Relaxed crystal structures

La2MgTiO6 (P21/c), relaxed in PBE:
{"group": "P2_1/c", "cell": {"a": 5.582, "b": 5.655, "c": 9.683, "beta": 125.11}, "sites": [["La", "4e", 0.2576, 0.0389, 0.7494], ["Mg", "2a", 0, 0, 0], ["Ti", "2d", 0.5, 0, 0.5], ["O", "4e", 0.1752, 0.022, 0.2577], ["O", "4e", 0.262, 0.7034, 0.0426], ["O", "4e", 0.3423, 0.2179, 0.0452]]}

TaO (Pm-3m), relaxed in PBE:
{"group": "Pm-3m", "cell": {"a": 4.233}, "sites": [["Ta", "3c", 0, 0.5, 0.5], ["O", "3d", 0.5, 0, 0]]}

Ti2Ta6O11 (P-3m1), relaxed in PBE:
{"group": "P-3m1", "cell": {"a": 6.118, "c": 7.301}, "sites": [["Ta", "6i", 0.8483, 0.1517, 0.1544], ["Ti", "2d", "1/3", "2/3", 0.4115], ["O", "3e", 0.5, 0, 0], ["O", "6i", 0.1701, 0.8299, 0.3243], ["O", "2d", "1/3", "2/3", 0.6775]]}
